Relaxed structures from a DFT study of SiMe4 adsorbed on α-cristobalite SiO2(101) with 4.9 Si-CH3 per nm²

They can include metastable forms and reference structures, such as a clean host or a free molecule. Learned potentials proposed many of the starting structures, and made any amorphous part.

A slab (C12H44O56Si33), relaxed in r2SCAN+rVV10 with the first 40 atoms held:
145
Lattice="12.8567 0 0 -2.0524 12.6918 0 0 0 30" pbc="T T F"
H 7.08 2.814 5
H 3.353 5.987 5
H -0.375 9.16 5
H 8.755 12.333 5
H 1.73 0.184 5.474
H 10.859 3.357 5.474
H 7.132 6.53 5.474
H 3.405 9.703 5.474
O 5.86 1.102 6.332
O 2.133 4.275 6.332
O 11.262 7.448 6.332
O 7.535 10.621 6.332
Si 6.589 2.542 6.355
Si 2.862 5.715 6.355
Si -0.866 8.888 6.355
Si 8.264 12.061 6.355
Si 2.254 0.294 6.843
O 9.267 0.518 6.773
Si 11.383 3.467 6.843
O 5.539 3.691 6.773
Si 7.656 6.64 6.843
O 1.812 6.864 6.773
Si 3.929 9.813 6.843
O 10.941 10.037 6.773
O 0 2.816 6.898
O 9.129 5.989 6.898
O 5.402 9.162 6.898
O 1.675 12.335 6.898
Si 5.232 0.017 7.345
O 2.383 1.84 7.29
Si 1.505 3.19 7.345
O 11.512 5.013 7.29
Si 10.634 6.363 7.345
O 7.785 8.186 7.29
Si 6.907 9.536 7.345
O 4.058 11.358 7.29
O 7.806 2.577 7.414
O 4.078 5.75 7.414
O 0.351 8.923 7.414
O 9.48 12.096 7.414
Si 9.103 1.72 7.847
Si 5.375 4.893 7.839
Si 1.648 8.066 7.84
Si 10.777 11.239 7.839
O 10.409 2.672 7.865
O 6.68 5.845 7.866
O 2.954 9.018 7.865
O -0.774 12.191 7.865
O 5.274 0.633 8.841
O 1.551 3.806 8.842
O 10.67 6.988 8.839
O 6.966 10.144 8.84
O 8.898 1.139 9.338
O 5.155 4.285 9.314
O 1.433 7.471 9.321
O 10.562 10.635 9.317
Si 4.742 0.365 10.34
Si 1.016 3.531 10.34
O 9.406 5.267 10.34
Si 10.142 6.704 10.338
Si 6.42 9.885 10.334
O 0.261 2.105 10.351
O 5.651 8.469 10.375
O 1.938 11.63 10.37
O 5.395 11.07 10.714
Si 9.534 1.28 10.817
O 3.711 1.531 10.766
O 7.275 3.764 10.804
Si 5.812 4.446 10.778
O -0.016 4.694 10.77
O 3.547 6.936 10.815
Si 2.085 7.62 10.789
O 9.101 7.854 10.79
O -0.176 10.107 10.812
Si -1.641 10.785 10.783
O 10.999 0.604 10.853
O 5.972 6.001 11.193
O 2.241 9.172 11.228
O -1.489 12.337 11.214
Si 12.503 0.981 11.347
O 9.675 2.828 11.278
Si 8.755 4.168 11.342
Si 5.036 7.322 11.342
Si 1.308 10.499 11.347
O 5.957 0.402 11.41
O 2.224 3.558 11.42
O 11.358 6.736 11.408
O 7.626 9.913 11.415
O 4.843 3.708 11.836
O 1.117 6.87 11.838
O 10.248 10.034 11.831
Si 5.215 12.23 11.836
O 8.564 0.516 11.861
Si 3.551 2.726 11.856
Si -0.18 5.895 11.853
Si 8.944 9.069 11.861
C 12.464 1.565 13.094
C 8.629 4.828 13.058
H 7.899 5.64 13.06
C 4.958 7.842 13.111
C 1.209 11.069 13.1
H 11.686 2.323 13.201
H 0.361 11.747 13.214
H 4.104 8.503 13.269
H 0.549 2.012 13.412
H 9.571 5.224 13.438
H 5.854 8.372 13.437
H 2.105 11.597 13.428
H 4.179 10.771 13.504
C 5.001 11.487 13.504
C 3.408 2.09 13.579
C -0.35 5.272 13.577
C 8.779 8.483 13.599
H 2.638 1.327 13.684
H 8.275 4.06 13.748
H 11.686 4.565 13.689
H 4.826 6.966 13.75
H 7.952 7.788 13.739
H 12.225 0.743 13.772
H 1.05 10.218 13.767
H 5.91 10.953 13.789
H 4.362 1.65 13.881
H 0.57 4.766 13.878
H 9.697 7.978 13.907
H 3.184 2.904 14.273
H -0.518 6.101 14.269
H 8.626 9.337 14.264
H 4.801 12.241 14.265
H 9.746 0.019 14.476
H 7.356 1.931 14.455
H 10.27 3.085 14.751
C 7.339 1.954 15.549
C 7.66 12.68 15.569
C 10.198 2.983 15.835
H 6.594 1.228 15.887
H 6.989 2.943 15.855
H 7.05 11.821 15.86
H 8.675 12.502 15.934
H 11.206 2.801 16.216
H 9.854 3.941 16.233
Si 9.032 1.586 16.271
C 8.889 1.439 18.133
H 8.216 0.626 18.416
H 9.861 1.237 18.589
H 8.501 2.359 18.576

A slab (C12H44O56Si33), relaxed in r2SCAN+rVV10 with the first 40 atoms held:
145
Lattice="12.8567 0 0 -2.0524 12.6918 0 0 0 30" pbc="T T F"
H 7.08 2.814 5
H 3.353 5.987 5
H -0.375 9.16 5
H 8.755 12.333 5
H 1.73 0.184 5.474
H 10.859 3.357 5.474
H 7.132 6.53 5.474
H 3.405 9.703 5.474
O 5.86 1.102 6.332
O 2.133 4.275 6.332
O 11.262 7.448 6.332
O 7.535 10.621 6.332
Si 6.589 2.542 6.355
Si 2.862 5.715 6.355
Si -0.866 8.888 6.355
Si 8.264 12.061 6.355
Si 2.254 0.294 6.843
O 9.267 0.518 6.773
Si 11.383 3.467 6.843
O 5.539 3.691 6.773
Si 7.656 6.64 6.843
O 1.812 6.864 6.773
Si 3.929 9.813 6.843
O 10.941 10.037 6.773
O 0 2.816 6.898
O 9.129 5.989 6.898
O 5.402 9.162 6.898
O 1.675 12.335 6.898
Si 5.232 0.017 7.345
O 2.383 1.84 7.29
Si 1.505 3.19 7.345
O 11.512 5.013 7.29
Si 10.634 6.363 7.345
O 7.785 8.186 7.29
Si 6.907 9.536 7.345
O 4.058 11.358 7.29
O 7.806 2.577 7.414
O 4.078 5.75 7.414
O 0.351 8.923 7.414
O 9.48 12.096 7.414
Si 9.103 1.72 7.847
Si 5.375 4.892 7.839
Si 1.648 8.066 7.84
Si 10.777 11.239 7.839
O 10.409 2.671 7.865
O 6.68 5.845 7.866
O 2.954 9.018 7.865
O -0.774 12.191 7.865
O 5.273 0.632 8.842
O 1.548 3.803 8.844
O 10.672 6.993 8.838
O 6.966 10.143 8.841
O 8.896 1.141 9.339
O 5.154 4.285 9.314
O 1.433 7.47 9.321
O 10.562 10.637 9.318
Si 4.742 0.365 10.341
Si 1.018 3.53 10.343
O 9.41 5.261 10.322
Si 10.142 6.701 10.334
Si 6.419 9.883 10.334
O 0.266 2.102 10.365
O 5.646 8.469 10.375
O 1.937 11.63 10.371
O 5.397 11.07 10.715
Si 9.532 1.282 10.818
O 3.712 1.532 10.768
O 7.276 3.764 10.801
Si 5.813 4.445 10.777
O -0.015 4.693 10.772
O 3.545 6.934 10.818
Si 2.084 7.62 10.79
O 9.095 7.844 10.792
O -0.176 10.107 10.813
Si -1.642 10.783 10.785
O 10.998 0.606 10.85
O 5.971 6.001 11.191
O 2.241 9.171 11.228
O -1.495 12.333 11.224
O 9.674 2.828 11.281
Si 8.758 4.172 11.333
Si 5.034 7.321 11.342
Si 1.309 10.499 11.348
O 5.957 0.401 11.412
Si 12.499 0.979 11.354
O 2.229 3.563 11.42
O 11.354 6.732 11.407
O 7.625 9.907 11.415
O 4.848 3.707 11.837
O 1.113 6.872 11.838
O 10.248 10.024 11.829
Si 5.215 12.23 11.837
O 8.564 0.517 11.863
Si 3.554 2.727 11.858
Si -0.182 5.894 11.854
Si 8.943 9.061 11.861
C 8.632 4.854 13.04
H 7.906 5.669 13.026
C 12.445 1.558 13.103
C 4.959 7.839 13.112
C 1.212 11.068 13.101
H 11.68 2.33 13.2
H 0.368 11.751 13.216
H 4.101 8.493 13.274
H 0.534 1.984 13.438
H 9.576 5.252 13.416
H 5.852 8.374 13.436
H 2.111 11.591 13.429
H 4.19 10.76 13.503
C 5.003 11.486 13.506
C 3.41 2.091 13.58
C -0.352 5.273 13.578
C 8.779 8.482 13.601
H 2.635 1.334 13.686
H 8.274 4.099 13.74
H 11.681 4.571 13.692
H 4.835 6.961 13.75
H 7.949 7.793 13.748
H 12.179 0.738 13.774
H 1.047 10.218 13.768
H 5.916 10.964 13.797
H 4.362 1.644 13.877
H 0.566 4.763 13.879
H 9.696 7.974 13.909
H 7.295 1.986 14.277
H 3.195 2.905 14.275
H -0.515 6.103 14.27
H 8.633 9.339 14.264
H 4.789 12.239 14.265
H 9.654 0.062 14.637
H 10.253 3.095 14.774
C 7.19 2.075 15.362
H 6.818 3.08 15.579
C 9.525 0.097 15.723
H 6.416 1.371 15.68
C 10.047 3.084 15.846
H 6.83 11.953 16.009
H 9.688 4.078 16.123
H 8.451 12.628 16.184
Si 8.807 1.743 16.256
H 10.997 2.913 16.36
C 8.485 1.728 18.101
H 7.769 0.948 18.372
H 8.075 2.683 18.439
H 9.403 1.545 18.665

A slab (C12H44O56Si33), relaxed in r2SCAN+rVV10 with the first 40 atoms held:
145
Lattice="12.8567 0 0 -2.0524 12.6918 0 0 0 30" pbc="T T F"
H 7.08 2.814 5
H 3.353 5.987 5
H -0.375 9.16 5
H 8.755 12.333 5
H 1.73 0.184 5.474
H 10.859 3.357 5.474
H 7.132 6.53 5.474
H 3.405 9.703 5.474
O 5.86 1.102 6.332
O 2.133 4.275 6.332
O 11.262 7.448 6.332
O 7.535 10.621 6.332
Si 6.589 2.542 6.355
Si 2.862 5.715 6.355
Si -0.866 8.888 6.355
Si 8.264 12.061 6.355
Si 2.254 0.294 6.843
O 9.267 0.518 6.773
Si 11.383 3.467 6.843
O 5.539 3.691 6.773
Si 7.656 6.64 6.843
O 1.812 6.864 6.773
Si 3.929 9.813 6.843
O 10.941 10.037 6.773
O 0 2.816 6.898
O 9.129 5.989 6.898
O 5.402 9.162 6.898
O 1.675 12.335 6.898
Si 5.232 0.017 7.345
O 2.383 1.84 7.29
Si 1.505 3.19 7.345
O 11.512 5.013 7.29
Si 10.634 6.363 7.345
O 7.785 8.186 7.29
Si 6.907 9.536 7.345
O 4.058 11.358 7.29
O 7.806 2.577 7.414
O 4.078 5.75 7.414
O 0.351 8.923 7.414
O 9.48 12.096 7.414
Si 9.103 1.719 7.841
Si 5.375 4.893 7.841
Si 1.649 8.066 7.841
Si 10.777 11.239 7.842
O 10.408 2.672 7.865
O 6.681 5.845 7.865
O 2.954 9.019 7.865
O -0.774 12.191 7.865
O 5.273 0.628 8.843
O 1.551 3.82 8.836
O 10.682 6.97 8.843
O 6.951 10.149 8.843
O 8.892 1.117 9.32
O 5.163 4.295 9.322
O 1.438 7.469 9.322
O 10.564 10.647 9.325
Si 4.74 0.362 10.342
O 0.262 2.103 10.314
Si 1.009 3.534 10.329
Si 10.139 6.709 10.338
Si 6.414 9.882 10.341
O 9.371 5.292 10.377
O 5.657 8.458 10.367
O 1.935 11.627 10.378
O 9.117 7.891 10.738
O 11.006 0.594 10.828
Si 9.542 1.274 10.789
O 3.708 1.528 10.763
O 7.268 3.76 10.831
Si 5.808 4.447 10.793
O -0.03 4.689 10.771
O 3.547 6.939 10.831
Si 2.083 7.618 10.794
O -0.185 10.113 10.829
Si -1.646 10.799 10.796
O 5.384 11.052 10.761
O 9.694 2.828 11.212
O 5.967 5.999 11.225
O 2.231 9.168 11.233
O -1.489 12.35 11.232
Si 12.5 0.996 11.328
O 5.955 0.4 11.413
O 2.213 3.556 11.412
Si 8.758 4.15 11.353
O 11.349 6.736 11.415
Si 5.038 7.328 11.351
O 7.621 9.91 11.422
Si 1.304 10.499 11.358
O 8.573 0.527 11.842
O 4.83 3.704 11.839
O 1.111 6.862 11.835
Si 8.946 9.066 11.846
O 10.234 10.054 11.844
Si 3.538 2.722 11.852
Si -0.189 5.891 11.854
Si 5.221 12.247 11.851
C 12.443 1.634 13.055
H 11.622 2.346 13.149
C 8.685 4.687 13.118
C 4.965 7.898 13.105
C 1.214 11.064 13.112
H 4.15 8.614 13.225
H 0.376 11.755 13.231
H 0.507 2.143 13.344
H 7.825 5.342 13.272
H 9.577 5.23 13.432
H 5.887 8.383 13.43
H 2.118 11.576 13.441
C 8.789 8.377 13.545
C 3.374 2.082 13.571
C -0.356 5.275 13.582
H 8.002 7.626 13.61
C 5.054 11.601 13.566
H 2.577 1.344 13.666
H 11.686 4.561 13.697
H 4.231 10.894 13.669
H 12.262 0.821 13.759
H 8.567 3.818 13.768
H 4.77 7.054 13.77
H 9.731 7.901 13.829
H 1.039 10.214 13.775
H 5.975 11.085 13.847
H 4.309 1.607 13.874
H 0.569 4.782 13.888
H 3.171 2.898 14.269
H -0.532 6.109 14.265
H 8.58 9.158 14.276
H 4.901 12.416 14.277
H 10.012 11.146 14.355
H 9.695 0.427 14.527
C 10.248 11.333 15.406
H -1.809 12.079 15.436
C 9.963 0.655 15.562
H 10.6 1.542 15.55
H 7.089 10.193 15.669
H 10.657 10.406 15.819
H 9.044 0.916 16.094
Si 8.765 11.905 16.403
C 7.541 10.499 16.614
H 8.017 9.619 17.053
H 6.725 10.799 17.278
H 12.128 0.567 18.024
C 9.359 12.438 18.098
H 9.852 11.615 18.621
H 10.582 0.085 18.723

A slab (C12H44O56Si33), relaxed in r2SCAN+rVV10 with the first 40 atoms held:
145
Lattice="12.8567 0 0 -2.0524 12.6918 0 0 0 30" pbc="T T F"
H 7.08 2.814 5
H 3.353 5.987 5
H -0.375 9.16 5
H 8.755 12.333 5
H 1.73 0.184 5.474
H 10.859 3.357 5.474
H 7.132 6.53 5.474
H 3.405 9.703 5.474
O 5.86 1.102 6.332
O 2.133 4.275 6.332
O 11.262 7.448 6.332
O 7.535 10.621 6.332
Si 6.589 2.542 6.355
Si 2.862 5.715 6.355
Si -0.866 8.888 6.355
Si 8.264 12.061 6.355
Si 2.254 0.294 6.843
O 9.267 0.518 6.773
Si 11.383 3.467 6.843
O 5.539 3.691 6.773
Si 7.656 6.64 6.843
O 1.812 6.864 6.773
Si 3.929 9.813 6.843
O 10.941 10.037 6.773
O 0 2.816 6.898
O 9.129 5.989 6.898
O 5.402 9.162 6.898
O 1.675 12.335 6.898
Si 5.232 0.017 7.345
O 2.383 1.84 7.29
Si 1.505 3.19 7.345
O 11.512 5.013 7.29
Si 10.634 6.363 7.345
O 7.785 8.186 7.29
Si 6.907 9.536 7.345
O 4.058 11.358 7.29
O 7.806 2.577 7.414
O 4.078 5.75 7.414
O 0.351 8.923 7.414
O 9.48 12.096 7.414
Si 9.103 1.72 7.842
Si 5.375 4.893 7.84
Si 1.648 8.066 7.844
Si 10.777 11.239 7.841
O 10.408 2.672 7.865
O 6.68 5.845 7.865
O 2.954 9.018 7.865
O -0.774 12.191 7.865
O 5.27 0.634 8.842
O 1.555 3.801 8.842
O 10.673 6.979 8.841
O 6.955 10.16 8.838
O 8.891 1.124 9.323
O 5.161 4.29 9.318
O 1.44 7.476 9.33
O 10.565 10.637 9.319
Si 4.737 0.36 10.34
Si 1.016 3.537 10.339
Si 10.143 6.709 10.341
O 5.659 8.452 10.328
Si 6.414 9.879 10.331
O 0.253 2.116 10.372
O 9.395 5.28 10.371
O 1.935 11.623 10.358
O -0.012 4.713 10.743
O 11.001 0.591 10.826
Si 9.538 1.271 10.794
O 3.706 1.523 10.777
O 7.277 3.762 10.817
Si 5.813 4.444 10.785
O 3.548 6.943 10.838
Si 2.084 7.623 10.803
O 9.109 7.871 10.768
O -0.182 10.108 10.828
Si -1.645 10.792 10.789
O 5.379 11.039 10.763
O 9.69 2.821 11.235
O 5.971 5.998 11.209
O -1.487 12.345 11.214
Si 12.491 0.98 11.349
Si 5.049 7.331 11.33
O 2.231 9.172 11.251
O 5.952 0.389 11.412
O 2.224 3.567 11.417
Si 8.763 4.152 11.351
O 11.361 6.749 11.408
O 7.618 9.902 11.414
Si 1.305 10.506 11.352
O 8.567 0.516 11.839
O 4.843 3.7 11.837
Si -0.184 5.893 11.845
O 10.236 10.05 11.837
Si 3.545 2.726 11.86
O 1.117 6.866 11.853
Si 8.943 9.068 11.855
Si 5.217 12.235 11.852
C 12.416 1.53 13.109
C 8.668 4.725 13.102
C 5.008 7.93 13.073
C 1.214 11.115 13.091
H 11.571 2.208 13.248
H 7.835 5.422 13.214
H 4.123 8.554 13.217
H 0.427 11.868 13.162
H 5.882 8.528 13.335
H 0.462 2.054 13.427
H 9.575 5.235 13.431
H 2.144 11.573 13.43
C -0.383 5.211 13.542
C 3.382 2.112 13.587
H 11.668 4.479 13.589
C 8.78 8.436 13.577
C 5.04 11.595 13.57
H 2.567 1.399 13.707
H 7.979 7.705 13.679
H 4.242 10.857 13.653
H 12.268 0.671 13.766
H 8.49 3.879 13.769
H 0.541 4.717 13.849
H 4.945 7.094 13.772
H 0.962 10.302 13.774
H 4.308 1.617 13.89
H 9.714 7.958 13.881
H 5.971 11.119 13.886
H 3.212 2.949 14.267
H -0.595 6.004 14.261
H 2.89 5.95 14.35
H 8.584 9.257 14.271
H 4.827 12.409 14.266
H 1.027 8.137 14.704
C 2.928 5.723 15.419
H 4.058 8.933 15.522
H 2.211 4.92 15.609
H 3.924 5.333 15.648
C 0.962 8.031 15.791
H 0.072 7.437 16.011
H 0.808 9.024 16.22
Si 2.507 7.217 16.474
C 3.905 8.464 16.495
H 4.851 8.002 16.79
H 3.689 9.259 17.214
C 2.199 6.645 18.231
H 1.386 5.916 18.276
H 3.089 6.173 18.654
H 1.93 7.481 18.88
